Relaxed structures from a DFT study of the reaction Cl* + H* → HCl(g) (recombinative desorption) at neighbouring atoms of two dimers in one row (Si-Cl and Si-H) on otherwise H-covered Si(001)-2×1, with one Ge atom in the nearest like top site that isn't bonded to the site

They can include metastable forms and reference structures, such as a clean host or a free molecule. Learned potentials proposed many of the starting structures, and made any amorphous part.

A slab (ClGeH47Si111), relaxed in r2SCAN+rVV10 with the first 64 atoms held:
160
Lattice="15.3748 0 0 0 15.3748 0 0 0 22.5" pbc="T T F"
H 1.922 0.789 6
H 5.766 0.789 6
H 9.609 0.789 6
H 13.453 0.789 6
H 1.922 3.055 6
H 5.766 3.055 6
H 9.609 3.055 6
H 13.453 3.055 6
H 1.922 4.633 6
H 5.766 4.633 6
H 9.609 4.633 6
H 13.453 4.633 6
H 1.922 6.899 6
H 5.766 6.899 6
H 9.609 6.899 6
H 13.453 6.899 6
H 1.922 8.476 6
H 5.766 8.476 6
H 9.609 8.476 6
H 13.453 8.476 6
H 1.922 10.742 6
H 5.766 10.742 6
H 9.609 10.742 6
H 13.453 10.742 6
H 1.922 12.32 6
H 5.766 12.32 6
H 9.609 12.32 6
H 13.453 12.32 6
H 1.922 14.586 6
H 5.766 14.586 6
H 9.609 14.586 6
H 13.453 14.586 6
Si 1.922 1.922 6.968
Si 5.766 1.922 6.968
Si 9.609 1.922 6.968
Si 13.453 1.922 6.968
Si 1.922 5.766 6.968
Si 5.766 5.766 6.968
Si 9.609 5.766 6.968
Si 13.453 5.766 6.968
Si 1.922 9.609 6.968
Si 5.766 9.609 6.968
Si 9.609 9.609 6.968
Si 13.453 9.609 6.968
Si 1.922 13.453 6.968
Si 5.766 13.453 6.968
Si 9.609 13.453 6.968
Si 13.453 13.453 6.968
Si 0 1.922 8.327
Si 3.844 1.922 8.327
Si 7.687 1.922 8.327
Si 11.531 1.922 8.327
Si 0 5.766 8.327
Si 3.844 5.766 8.327
Si 7.687 5.766 8.327
Si 11.531 5.766 8.327
Si 0 9.609 8.327
Si 3.844 9.609 8.327
Si 7.687 9.609 8.327
Si 11.531 9.609 8.327
Si 0 13.453 8.327
Si 3.844 13.453 8.327
Si 7.687 13.453 8.327
Si 11.531 13.453 8.327
Si 3.877 0 9.684
Si 7.655 0 9.685
Si 11.564 0 9.684
Si 15.342 0 9.684
Si 3.876 3.843 9.684
Si 7.654 3.844 9.685
Si 11.562 3.844 9.686
Si 15.341 3.844 9.684
Si 3.875 7.688 9.683
Si 7.655 7.687 9.684
Si 11.567 7.688 9.683
Si 15.343 7.688 9.684
Si 3.875 11.532 9.683
Si 7.654 11.531 9.684
Si 11.565 11.531 9.684
Si 15.342 11.531 9.684
Si 1.922 0 10.958
Si 9.611 0 10.96
Si 1.921 3.844 10.959
Si 9.607 3.844 10.962
Si 1.922 7.687 10.959
Si 9.612 7.687 10.956
Si 1.921 11.531 10.959
Si 9.61 11.531 10.957
Si 5.765 -0.001 11.126
Si 13.454 -0.001 11.125
Si 5.764 3.842 11.125
Si 13.452 3.843 11.127
Si 5.764 7.688 11.123
Si 13.455 7.688 11.125
Si 5.763 11.533 11.123
Si 13.454 11.532 11.126
Si 1.921 1.922 12.274
Si 9.608 1.921 12.279
Si 1.923 5.766 12.275
Si 9.613 5.769 12.277
Si 1.923 9.609 12.274
Si 9.615 9.607 12.272
Si 1.922 13.453 12.274
Si 9.61 13.452 12.274
Si 5.763 1.92 12.528
Si 13.453 1.92 12.527
Si 5.757 5.766 12.522
Si 13.456 5.767 12.526
Si 5.758 9.611 12.522
Si 13.457 9.61 12.527
Si 5.764 13.452 12.528
Si 13.453 13.453 12.528
Si 0.109 1.921 13.767
Si 3.733 1.922 13.768
Si 7.793 1.903 13.767
Si 11.424 1.92 13.77
Si 0.111 5.766 13.768
Si 3.732 5.766 13.771
Si 7.787 5.777 13.754
Si 11.429 5.767 13.77
Si 0.111 9.609 13.768
Si 3.733 9.609 13.77
Si 7.791 9.625 13.755
Si 11.427 9.611 13.768
Si 7.796 13.446 13.767
Si 0.11 13.453 13.768
Si 3.734 13.453 13.768
Si 11.422 13.452 13.768
Si 0.717 0 14.987
Si 3.126 0 14.988
Si 0.717 3.844 14.987
Si 3.126 3.843 14.989
Ge 8.402 3.845 15.029
Si 10.848 3.845 14.996
Si 0.72 7.688 14.988
Si 3.129 7.688 14.992
Si 8.407 7.699 14.95
Si 10.819 7.69 14.986
Si 0.719 11.531 14.988
Si 3.127 11.531 14.989
Si 8.407 11.53 14.991
Si 10.814 11.531 14.989
Si 8.403 15.363 14.989
Si 10.812 15.372 14.99
H 0.181 0 16.381
H 3.661 0 16.381
H 0.18 3.844 16.38
H 3.661 3.843 16.382
H 11.393 3.846 16.385
H 0.182 7.687 16.38
H 3.663 7.688 16.385
H 11.314 7.692 16.394
H 0.182 11.53 16.381
H 3.663 11.532 16.382
H 7.864 11.525 16.381
H 11.351 11.53 16.382
H 7.866 15.364 16.382
H 11.348 15.371 16.383
H 7.845 3.852 16.458
Cl 7.634 7.695 16.887

A slab (GeH46Si111), relaxed in r2SCAN+rVV10 with the first 64 atoms held:
158
Lattice="15.3748 0 0 0 15.3748 0 0 0 22.5" pbc="T T F"
H 1.922 0.789 6
H 5.766 0.789 6
H 9.609 0.789 6
H 13.453 0.789 6
H 1.922 3.055 6
H 5.766 3.055 6
H 9.609 3.055 6
H 13.453 3.055 6
H 1.922 4.633 6
H 5.766 4.633 6
H 9.609 4.633 6
H 13.453 4.633 6
H 1.922 6.899 6
H 5.766 6.899 6
H 9.609 6.899 6
H 13.453 6.899 6
H 1.922 8.476 6
H 5.766 8.476 6
H 9.609 8.476 6
H 13.453 8.476 6
H 1.922 10.742 6
H 5.766 10.742 6
H 9.609 10.742 6
H 13.453 10.742 6
H 1.922 12.32 6
H 5.766 12.32 6
H 9.609 12.32 6
H 13.453 12.32 6
H 1.922 14.586 6
H 5.766 14.586 6
H 9.609 14.586 6
H 13.453 14.586 6
Si 1.922 1.922 6.968
Si 5.766 1.922 6.968
Si 9.609 1.922 6.968
Si 13.453 1.922 6.968
Si 1.922 5.766 6.968
Si 5.766 5.766 6.968
Si 9.609 5.766 6.968
Si 13.453 5.766 6.968
Si 1.922 9.609 6.968
Si 5.766 9.609 6.968
Si 9.609 9.609 6.968
Si 13.453 9.609 6.968
Si 1.922 13.453 6.968
Si 5.766 13.453 6.968
Si 9.609 13.453 6.968
Si 13.453 13.453 6.968
Si 0 1.922 8.327
Si 3.844 1.922 8.327
Si 7.687 1.922 8.327
Si 11.531 1.922 8.327
Si 0 5.766 8.327
Si 3.844 5.766 8.327
Si 7.687 5.766 8.327
Si 11.531 5.766 8.327
Si 0 9.609 8.327
Si 3.844 9.609 8.327
Si 7.687 9.609 8.327
Si 11.531 9.609 8.327
Si 0 13.453 8.327
Si 3.844 13.453 8.327
Si 7.687 13.453 8.327
Si 11.531 13.453 8.327
Si 3.876 0 9.681
Si 7.655 0 9.682
Si 11.572 0.001 9.677
Si 15.345 0 9.682
Si 3.876 3.843 9.682
Si 7.655 3.843 9.682
Si 11.57 3.842 9.679
Si 15.344 3.843 9.682
Si 3.875 7.689 9.683
Si 7.658 7.69 9.69
Si 11.557 7.693 9.692
Si 15.341 7.687 9.682
Si 3.874 11.53 9.683
Si 7.657 11.528 9.689
Si 11.556 11.525 9.692
Si 15.34 11.531 9.683
Si 9.617 0.006 10.943
Si 9.613 3.837 10.946
Si 1.923 0 10.957
Si 1.922 3.844 10.957
Si 1.92 7.687 10.957
Si 9.603 7.703 10.985
Si 1.92 11.532 10.957
Si 9.601 11.514 10.983
Si 5.764 0.001 11.119
Si 13.458 0 11.12
Si 5.765 3.841 11.122
Si 13.456 3.842 11.122
Si 5.762 7.69 11.124
Si 13.454 7.689 11.125
Si 5.762 11.531 11.124
Si 13.453 11.531 11.126
Si 1.922 1.922 12.273
Si 9.612 1.92 12.27
Si 1.922 5.765 12.273
Si 9.62 5.759 12.258
Si 1.917 9.609 12.271
Si 1.923 13.453 12.273
Si 9.621 13.458 12.254
Si 9.62 9.609 12.356
Si 5.765 1.92 12.525
Si 13.455 1.92 12.523
Si 5.758 5.766 12.517
Si 13.457 5.765 12.521
Si 5.743 9.61 12.528
Si 13.462 9.609 12.529
Si 5.76 13.454 12.517
Si 13.457 13.455 12.522
Si 7.794 5.78 13.729
Si 7.797 13.458 13.732
Si 0.11 1.921 13.765
Si 3.735 1.922 13.766
Si 7.797 1.901 13.758
Si 11.425 1.919 13.764
Si 0.109 5.765 13.765
Si 3.734 5.766 13.767
Si 11.429 5.767 13.756
Si 0.112 9.61 13.77
Si 3.721 9.61 13.77
Si 7.725 9.618 13.842
Si 11.464 9.61 13.807
Si 0.11 13.455 13.765
Si 3.735 13.454 13.767
Si 11.426 13.454 13.754
Si 8.418 7.684 14.911
Si 8.419 11.55 14.916
Si 0.718 0 14.986
Si 3.127 0.001 14.987
Si 0.718 3.843 14.985
Si 3.127 3.843 14.986
Ge 8.403 3.85 15.013
Si 10.848 3.847 14.986
Si 0.716 7.685 14.987
Si 3.125 7.685 14.99
Si 10.819 7.682 14.983
Si 0.716 11.534 14.987
Si 3.125 11.534 14.989
Si 10.821 11.54 14.983
Si 8.405 15.36 14.977
Si 10.813 15.369 14.981
H 0.183 0 16.379
H 3.662 0.001 16.38
H 0.183 3.843 16.378
H 3.662 3.844 16.38
H 11.393 3.849 16.375
H 7.845 3.859 16.443
H 11.328 7.642 16.385
H 0.18 7.685 16.38
H 3.66 7.688 16.383
H 0.18 11.534 16.38
H 3.66 11.533 16.383
H 11.332 11.581 16.384
H 7.863 15.353 16.369
H 11.348 15.367 16.375

A slab (GeH46Si111), relaxed in r2SCAN+rVV10 with the first 64 atoms held:
158
Lattice="15.3748 0 0 0 15.3748 0 0 0 22.5" pbc="T T F"
H 1.922 0.789 6
H 5.766 0.789 6
H 9.609 0.789 6
H 13.453 0.789 6
H 1.922 3.055 6
H 5.766 3.055 6
H 9.609 3.055 6
H 13.453 3.055 6
H 1.922 4.633 6
H 5.766 4.633 6
H 9.609 4.633 6
H 13.453 4.633 6
H 1.922 6.899 6
H 5.766 6.899 6
H 9.609 6.899 6
H 13.453 6.899 6
H 1.922 8.476 6
H 5.766 8.476 6
H 9.609 8.476 6
H 13.453 8.476 6
H 1.922 10.742 6
H 5.766 10.742 6
H 9.609 10.742 6
H 13.453 10.742 6
H 1.922 12.32 6
H 5.766 12.32 6
H 9.609 12.32 6
H 13.453 12.32 6
H 1.922 14.586 6
H 5.766 14.586 6
H 9.609 14.586 6
H 13.453 14.586 6
Si 1.922 1.922 6.968
Si 5.766 1.922 6.968
Si 9.609 1.922 6.968
Si 13.453 1.922 6.968
Si 1.922 5.766 6.968
Si 5.766 5.766 6.968
Si 9.609 5.766 6.968
Si 13.453 5.766 6.968
Si 1.922 9.609 6.968
Si 5.766 9.609 6.968
Si 9.609 9.609 6.968
Si 13.453 9.609 6.968
Si 1.922 13.453 6.968
Si 5.766 13.453 6.968
Si 9.609 13.453 6.968
Si 13.453 13.453 6.968
Si 0 1.922 8.327
Si 3.844 1.922 8.327
Si 7.687 1.922 8.327
Si 11.531 1.922 8.327
Si 0 5.766 8.327
Si 3.844 5.766 8.327
Si 7.687 5.766 8.327
Si 11.531 5.766 8.327
Si 0 9.609 8.327
Si 3.844 9.609 8.327
Si 7.687 9.609 8.327
Si 11.531 9.609 8.327
Si 0 13.453 8.327
Si 3.844 13.453 8.327
Si 7.687 13.453 8.327
Si 11.531 13.453 8.327
Si 3.88 0 9.686
Si 7.656 0.001 9.685
Si 11.568 0.001 9.68
Si 15.342 0 9.684
Si 3.872 3.842 9.679
Si 7.654 3.843 9.68
Si 11.572 3.843 9.678
Si 15.345 3.843 9.681
Si 3.879 7.692 9.684
Si 7.661 7.69 9.687
Si 11.571 7.69 9.68
Si 15.345 7.689 9.682
Si 3.869 11.533 9.681
Si 7.649 11.527 9.691
Si 11.544 11.521 9.703
Si 15.336 11.533 9.683
Si 9.613 3.819 10.944
Si 1.923 0 10.957
Si 1.922 3.844 10.958
Si 1.924 7.691 10.958
Si 9.62 7.691 10.958
Si 1.916 11.537 10.956
Si 9.583 11.506 10.998
Si 9.615 15.362 10.95
Si 5.76 3.838 11.114
Si 13.459 3.84 11.121
Si 5.77 7.706 11.125
Si 13.458 7.697 11.124
Si 5.753 11.548 11.123
Si 13.449 11.538 11.126
Si 5.769 15.371 11.13
Si 13.454 15.371 11.124
Si 9.639 5.753 12.24
Si 1.922 1.922 12.273
Si 9.611 1.909 12.272
Si 1.924 5.768 12.27
Si 1.918 9.615 12.271
Si 9.6 13.45 12.277
Si 1.922 13.456 12.277
Si 9.613 9.561 12.354
Si 5.764 1.925 12.525
Si 13.455 1.919 12.524
Si 5.74 5.769 12.494
Si 13.471 5.767 12.511
Si 5.749 9.633 12.528
Si 13.461 9.621 12.529
Si 5.784 13.457 12.542
Si 13.441 13.455 12.534
Si 7.778 5.771 13.693
Si 11.447 5.764 13.746
Si 0.11 1.922 13.766
Si 3.735 1.922 13.766
Si 7.796 1.913 13.76
Si 11.426 1.914 13.765
Si 0.116 5.768 13.766
Si 3.732 5.768 13.768
Si 0.112 9.617 13.77
Si 3.724 9.622 13.769
Si 11.459 9.662 13.804
Si 7.815 13.417 13.783
Si 11.407 13.442 13.77
Si 0.104 13.456 13.765
Si 3.74 13.456 13.765
Si 7.718 9.809 13.859
Si 8.509 7.784 14.572
Si 10.863 7.704 14.946
Si 0.718 0.001 14.986
Si 3.127 0 14.986
Si 0.719 3.844 14.984
Si 3.127 3.844 14.985
Ge 8.422 3.867 15.012
Si 10.864 3.851 14.982
Si 0.721 7.692 14.984
Si 3.13 7.694 14.984
Si 0.716 11.539 14.99
Si 3.124 11.542 14.993
Si 10.746 11.554 15.019
Si 8.392 15.366 14.979
Si 10.802 15.37 14.985
Si 8.32 11.612 15.231
H 0.183 0.004 16.38
H 3.661 0.005 16.38
H 7.864 0.009 16.376
H 11.341 0.002 16.377
H 0.183 3.848 16.378
H 3.663 3.847 16.379
H 7.851 3.908 16.436
H 11.401 3.862 16.374
H 11.204 7.643 16.397
H 0.187 7.687 16.379
H 3.666 7.692 16.377
H 0.176 11.535 16.382
H 3.662 11.535 16.385
H 11.389 11.564 16.368

A slab (GeH46Si111), relaxed in r2SCAN+rVV10 with the first 64 atoms held:
158
Lattice="15.3748 0 0 0 15.3748 0 0 0 22.5" pbc="T T F"
H 1.922 0.789 6
H 5.766 0.789 6
H 9.609 0.789 6
H 13.453 0.789 6
H 1.922 3.055 6
H 5.766 3.055 6
H 9.609 3.055 6
H 13.453 3.055 6
H 1.922 4.633 6
H 5.766 4.633 6
H 9.609 4.633 6
H 13.453 4.633 6
H 1.922 6.899 6
H 5.766 6.899 6
H 9.609 6.899 6
H 13.453 6.899 6
H 1.922 8.476 6
H 5.766 8.476 6
H 9.609 8.476 6
H 13.453 8.476 6
H 1.922 10.742 6
H 5.766 10.742 6
H 9.609 10.742 6
H 13.453 10.742 6
H 1.922 12.32 6
H 5.766 12.32 6
H 9.609 12.32 6
H 13.453 12.32 6
H 1.922 14.586 6
H 5.766 14.586 6
H 9.609 14.586 6
H 13.453 14.586 6
Si 1.922 1.922 6.968
Si 5.766 1.922 6.968
Si 9.609 1.922 6.968
Si 13.453 1.922 6.968
Si 1.922 5.766 6.968
Si 5.766 5.766 6.968
Si 9.609 5.766 6.968
Si 13.453 5.766 6.968
Si 1.922 9.609 6.968
Si 5.766 9.609 6.968
Si 9.609 9.609 6.968
Si 13.453 9.609 6.968
Si 1.922 13.453 6.968
Si 5.766 13.453 6.968
Si 9.609 13.453 6.968
Si 13.453 13.453 6.968
Si 0 1.922 8.327
Si 3.844 1.922 8.327
Si 7.687 1.922 8.327
Si 11.531 1.922 8.327
Si 0 5.766 8.327
Si 3.844 5.766 8.327
Si 7.687 5.766 8.327
Si 11.531 5.766 8.327
Si 0 9.609 8.327
Si 3.844 9.609 8.327
Si 7.687 9.609 8.327
Si 11.531 9.609 8.327
Si 0 13.453 8.327
Si 3.844 13.453 8.327
Si 7.687 13.453 8.327
Si 11.531 13.453 8.327
Si 3.872 0.001 9.677
Si 7.654 0.001 9.68
Si 11.573 0 9.677
Si 15.346 0 9.68
Si 3.881 3.843 9.687
Si 7.655 3.843 9.685
Si 11.565 3.842 9.682
Si 15.341 3.843 9.685
Si 3.869 7.686 9.681
Si 7.65 7.691 9.691
Si 11.545 7.698 9.702
Si 15.336 7.686 9.683
Si 3.879 11.527 9.684
Si 7.66 11.529 9.686
Si 11.571 11.528 9.68
Si 15.344 11.53 9.683
Si 9.616 0.025 10.941
Si 1.922 0 10.957
Si 1.923 3.844 10.957
Si 9.611 3.856 10.954
Si 1.916 7.682 10.956
Si 9.585 7.711 11
Si 1.924 11.527 10.958
Si 9.619 11.527 10.956
Si 5.759 0.005 11.111
Si 13.46 0.002 11.119
Si 5.771 3.846 11.133
Si 13.452 3.846 11.126
Si 5.753 7.672 11.122
Si 13.45 7.681 11.125
Si 5.77 11.514 11.126
Si 13.458 11.523 11.125
Si 9.641 13.464 12.236
Si 1.923 1.922 12.273
Si 9.611 1.932 12.272
Si 1.921 5.763 12.277
Si 9.599 5.768 12.282
Si 1.918 9.604 12.271
Si 1.925 13.451 12.27
Si 9.614 9.657 12.353
Si 5.765 1.914 12.525
Si 13.455 1.92 12.524
Si 5.782 5.763 12.542
Si 13.441 5.765 12.534
Si 5.749 9.588 12.528
Si 13.46 9.598 12.528
Si 5.741 13.451 12.494
Si 13.472 13.453 12.513
Si 7.78 13.464 13.696
Si 11.445 13.457 13.745
Si 0.11 1.921 13.765
Si 3.735 1.921 13.766
Si 7.796 1.888 13.761
Si 11.426 1.925 13.765
Si 0.104 5.763 13.765
Si 3.739 5.763 13.765
Si 7.812 5.824 13.782
Si 11.409 5.778 13.773
Si 0.112 9.602 13.77
Si 3.724 9.597 13.768
Si 11.459 9.558 13.803
Si 0.116 13.451 13.766
Si 3.733 13.451 13.768
Si 7.719 9.423 13.858
Si 8.511 11.447 14.572
Si 10.865 11.517 14.946
Si 0.719 -0.001 14.985
Si 3.128 0 14.986
Si 0.718 3.843 14.985
Si 3.127 3.843 14.986
Ge 8.387 3.844 15.012
Si 10.836 3.845 14.99
Si 0.716 7.68 14.99
Si 3.124 7.677 14.993
Si 10.744 7.668 15.02
Si 0.721 11.527 14.984
Si 3.13 11.525 14.984
Si 8.424 15.34 14.975
Si 10.828 15.366 14.977
Si 8.318 7.62 15.234
H 0.182 3.839 16.379
H 3.661 3.84 16.38
H 11.386 3.837 16.378
H 0.176 7.683 16.382
H 3.661 7.685 16.385
H 11.387 7.66 16.369
H 0.188 11.531 16.379
H 3.666 11.528 16.377
H 11.206 11.579 16.397
H 7.871 15.306 16.36
H 0.184 15.37 16.379
H 3.664 15.372 16.379
H 11.356 15.353 16.373
H 7.847 3.824 16.451

A slab (GeH46Si111), relaxed in r2SCAN+rVV10 with the first 64 atoms held:
158
Lattice="15.3748 0 0 0 15.3748 0 0 0 22.5" pbc="T T F"
H 1.922 0.789 6
H 5.766 0.789 6
H 9.609 0.789 6
H 13.453 0.789 6
H 1.922 3.055 6
H 5.766 3.055 6
H 9.609 3.055 6
H 13.453 3.055 6
H 1.922 4.633 6
H 5.766 4.633 6
H 9.609 4.633 6
H 13.453 4.633 6
H 1.922 6.899 6
H 5.766 6.899 6
H 9.609 6.899 6
H 13.453 6.899 6
H 1.922 8.476 6
H 5.766 8.476 6
H 9.609 8.476 6
H 13.453 8.476 6
H 1.922 10.742 6
H 5.766 10.742 6
H 9.609 10.742 6
H 13.453 10.742 6
H 1.922 12.32 6
H 5.766 12.32 6
H 9.609 12.32 6
H 13.453 12.32 6
H 1.922 14.586 6
H 5.766 14.586 6
H 9.609 14.586 6
H 13.453 14.586 6
Si 1.922 1.922 6.968
Si 5.766 1.922 6.968
Si 9.609 1.922 6.968
Si 13.453 1.922 6.968
Si 1.922 5.766 6.968
Si 5.766 5.766 6.968
Si 9.609 5.766 6.968
Si 13.453 5.766 6.968
Si 1.922 9.609 6.968
Si 5.766 9.609 6.968
Si 9.609 9.609 6.968
Si 13.453 9.609 6.968
Si 1.922 13.453 6.968
Si 5.766 13.453 6.968
Si 9.609 13.453 6.968
Si 13.453 13.453 6.968
Si 0 1.922 8.327
Si 3.844 1.922 8.327
Si 7.687 1.922 8.327
Si 11.531 1.922 8.327
Si 0 5.766 8.327
Si 3.844 5.766 8.327
Si 7.687 5.766 8.327
Si 11.531 5.766 8.327
Si 0 9.609 8.327
Si 3.844 9.609 8.327
Si 7.687 9.609 8.327
Si 11.531 9.609 8.327
Si 0 13.453 8.327
Si 3.844 13.453 8.327
Si 7.687 13.453 8.327
Si 11.531 13.453 8.327
Si 3.876 0 9.682
Si 7.657 0 9.684
Si 11.567 0 9.681
Si 15.344 0 9.682
Si 3.877 3.843 9.684
Si 7.656 3.844 9.684
Si 11.565 3.843 9.683
Si 15.342 3.843 9.683
Si 3.875 7.688 9.683
Si 7.657 7.688 9.687
Si 11.561 7.689 9.687
Si 15.341 7.687 9.683
Si 3.875 11.531 9.683
Si 7.655 11.53 9.686
Si 11.56 11.53 9.687
Si 15.341 11.531 9.683
Si 1.922 0 10.957
Si 9.614 0.002 10.954
Si 1.922 3.844 10.958
Si 9.61 3.842 10.958
Si 1.921 7.687 10.957
Si 9.608 7.691 10.969
Si 1.92 11.531 10.957
Si 9.606 11.528 10.967
Si 5.765 0 11.122
Si 13.456 0 11.122
Si 5.766 3.842 11.125
Si 13.454 3.843 11.124
Si 5.764 7.688 11.123
Si 13.453 7.688 11.124
Si 5.764 11.532 11.124
Si 13.452 11.532 11.125
Si 1.922 1.922 12.273
Si 9.61 1.92 12.274
Si 1.921 5.765 12.273
Si 9.612 5.765 12.276
Si 1.919 9.609 12.273
Si 9.61 9.61 12.3
Si 1.921 13.453 12.273
Si 9.613 13.455 12.272
Si 5.763 1.919 12.526
Si 13.454 1.92 12.525
Si 5.758 5.767 12.523
Si 13.455 5.765 12.524
Si 5.753 9.61 12.524
Si 13.455 9.609 12.526
Si 5.76 13.454 12.523
Si 13.455 13.455 12.525
Si 0.109 1.921 13.766
Si 3.733 1.921 13.767
Si 7.795 1.9 13.76
Si 11.424 1.919 13.767
Si 0.109 5.765 13.766
Si 3.732 5.766 13.768
Si 7.787 5.777 13.755
Si 11.428 5.764 13.767
Si 0.109 9.609 13.768
Si 3.728 9.609 13.768
Si 7.767 9.616 13.785
Si 11.435 9.61 13.778
Si 0.109 13.454 13.766
Si 3.733 13.453 13.767
Si 7.791 13.457 13.756
Si 11.426 13.456 13.764
Si 8.422 7.689 14.934
Si 8.423 11.541 14.936
Si 0.717 0 14.987
Si 3.125 0 14.987
Si 0.717 3.843 14.986
Si 3.125 3.843 14.987
Ge 8.402 3.841 15.021
Si 10.847 3.842 14.992
Si 0.716 7.687 14.987
Si 3.124 7.687 14.988
Si 10.821 7.685 14.987
Si 0.716 11.532 14.986
Si 3.124 11.532 14.988
Si 10.821 11.536 14.985
Si 8.404 15.366 14.987
Si 10.812 15.373 14.987
H 0.181 0 16.38
H 3.661 0 16.381
H 0.181 3.843 16.38
H 3.66 3.844 16.38
H 11.392 3.842 16.382
H 0.179 7.686 16.38
H 3.659 7.688 16.381
H 11.346 7.677 16.383
H 0.18 11.532 16.38
H 3.66 11.531 16.381
H 11.347 11.546 16.381
H 7.864 15.368 16.378
H 11.347 15.373 16.381
H 7.847 3.842 16.453

A slab (ClGeH47Si111), relaxed in r2SCAN+rVV10 with the first 64 atoms held:
160
Lattice="15.3748 0 0 0 15.3748 0 0 0 25" pbc="T T F"
H 1.922 0.789 6
H 5.766 0.789 6
H 9.609 0.789 6
H 13.453 0.789 6
H 1.922 3.055 6
H 5.766 3.055 6
H 9.609 3.055 6
H 13.453 3.055 6
H 1.922 4.633 6
H 5.766 4.633 6
H 9.609 4.633 6
H 13.453 4.633 6
H 1.922 6.899 6
H 5.766 6.899 6
H 9.609 6.899 6
H 13.453 6.899 6
H 1.922 8.476 6
H 5.766 8.476 6
H 9.609 8.476 6
H 13.453 8.476 6
H 1.922 10.742 6
H 5.766 10.742 6
H 9.609 10.742 6
H 13.453 10.742 6
H 1.922 12.32 6
H 5.766 12.32 6
H 9.609 12.32 6
H 13.453 12.32 6
H 1.922 14.586 6
H 5.766 14.586 6
H 9.609 14.586 6
H 13.453 14.586 6
Si 1.922 1.922 6.968
Si 5.766 1.922 6.968
Si 9.609 1.922 6.968
Si 13.453 1.922 6.968
Si 1.922 5.766 6.968
Si 5.766 5.766 6.968
Si 9.609 5.766 6.968
Si 13.453 5.766 6.968
Si 1.922 9.609 6.968
Si 5.766 9.609 6.968
Si 9.609 9.609 6.968
Si 13.453 9.609 6.968
Si 1.922 13.453 6.968
Si 5.766 13.453 6.968
Si 9.609 13.453 6.968
Si 13.453 13.453 6.968
Si 0 1.922 8.327
Si 3.844 1.922 8.327
Si 7.687 1.922 8.327
Si 11.531 1.922 8.327
Si 0 5.766 8.327
Si 3.844 5.766 8.327
Si 7.687 5.766 8.327
Si 11.531 5.766 8.327
Si 0 9.609 8.327
Si 3.844 9.609 8.327
Si 7.687 9.609 8.327
Si 11.531 9.609 8.327
Si 0 13.453 8.327
Si 3.844 13.453 8.327
Si 7.687 13.453 8.327
Si 11.531 13.453 8.327
Si 3.877 0 9.684
Si 7.655 0 9.685
Si 11.564 0 9.684
Si 15.342 0 9.684
Si 3.876 3.843 9.684
Si 7.654 3.844 9.685
Si 11.562 3.844 9.686
Si 15.341 3.844 9.684
Si 3.875 7.688 9.683
Si 7.655 7.687 9.684
Si 11.567 7.688 9.683
Si 15.343 7.688 9.684
Si 3.875 11.532 9.683
Si 7.654 11.531 9.684
Si 11.565 11.531 9.684
Si 15.342 11.531 9.684
Si 1.922 0 10.958
Si 9.611 0 10.96
Si 1.921 3.844 10.959
Si 9.607 3.844 10.962
Si 1.922 7.687 10.959
Si 9.612 7.687 10.956
Si 1.921 11.531 10.959
Si 9.61 11.531 10.957
Si 5.765 -0.001 11.126
Si 13.454 -0.001 11.125
Si 5.764 3.842 11.125
Si 13.452 3.843 11.127
Si 5.764 7.688 11.123
Si 13.455 7.688 11.125
Si 5.763 11.533 11.123
Si 13.454 11.532 11.126
Si 1.921 1.922 12.274
Si 9.608 1.921 12.279
Si 1.922 5.766 12.275
Si 9.613 5.769 12.276
Si 1.923 9.609 12.274
Si 9.615 9.607 12.272
Si 1.922 13.453 12.274
Si 9.609 13.452 12.274
Si 5.763 1.92 12.528
Si 13.453 1.92 12.527
Si 5.757 5.766 12.522
Si 13.456 5.767 12.526
Si 5.758 9.611 12.522
Si 13.457 9.61 12.527
Si 5.764 13.452 12.528
Si 13.453 13.453 12.528
Si 0.109 1.921 13.767
Si 3.733 1.921 13.768
Si 7.793 1.903 13.767
Si 11.424 1.92 13.77
Si 0.111 5.766 13.768
Si 3.732 5.766 13.771
Si 7.787 5.777 13.754
Si 11.429 5.767 13.77
Si 0.111 9.609 13.768
Si 3.733 9.609 13.77
Si 7.791 9.625 13.755
Si 11.427 9.611 13.768
Si 7.796 13.446 13.767
Si 0.109 13.452 13.768
Si 3.734 13.452 13.768
Si 11.422 13.452 13.768
Si 0.717 0 14.987
Si 3.125 0 14.988
Si 0.717 3.843 14.987
Si 3.126 3.843 14.989
Ge 8.402 3.845 15.028
Si 10.848 3.844 14.996
Si 0.72 7.687 14.988
Si 3.129 7.688 14.992
Si 8.407 7.699 14.95
Si 10.819 7.69 14.986
Si 0.718 11.531 14.988
Si 3.127 11.531 14.989
Si 8.407 11.53 14.991
Si 10.814 11.531 14.989
Si 8.403 15.363 14.989
Si 10.812 15.372 14.99
H 0.181 0 16.381
H 3.661 0 16.381
H 0.18 3.844 16.38
H 3.661 3.843 16.382
H 11.393 3.846 16.385
H 0.182 7.687 16.38
H 3.663 7.688 16.385
H 11.314 7.692 16.394
H 0.182 11.53 16.381
H 3.663 11.532 16.382
H 7.864 11.525 16.381
H 11.351 11.53 16.382
H 7.866 15.364 16.382
H 11.348 15.371 16.383
H 7.844 3.852 16.458
Cl 7.634 7.695 16.887
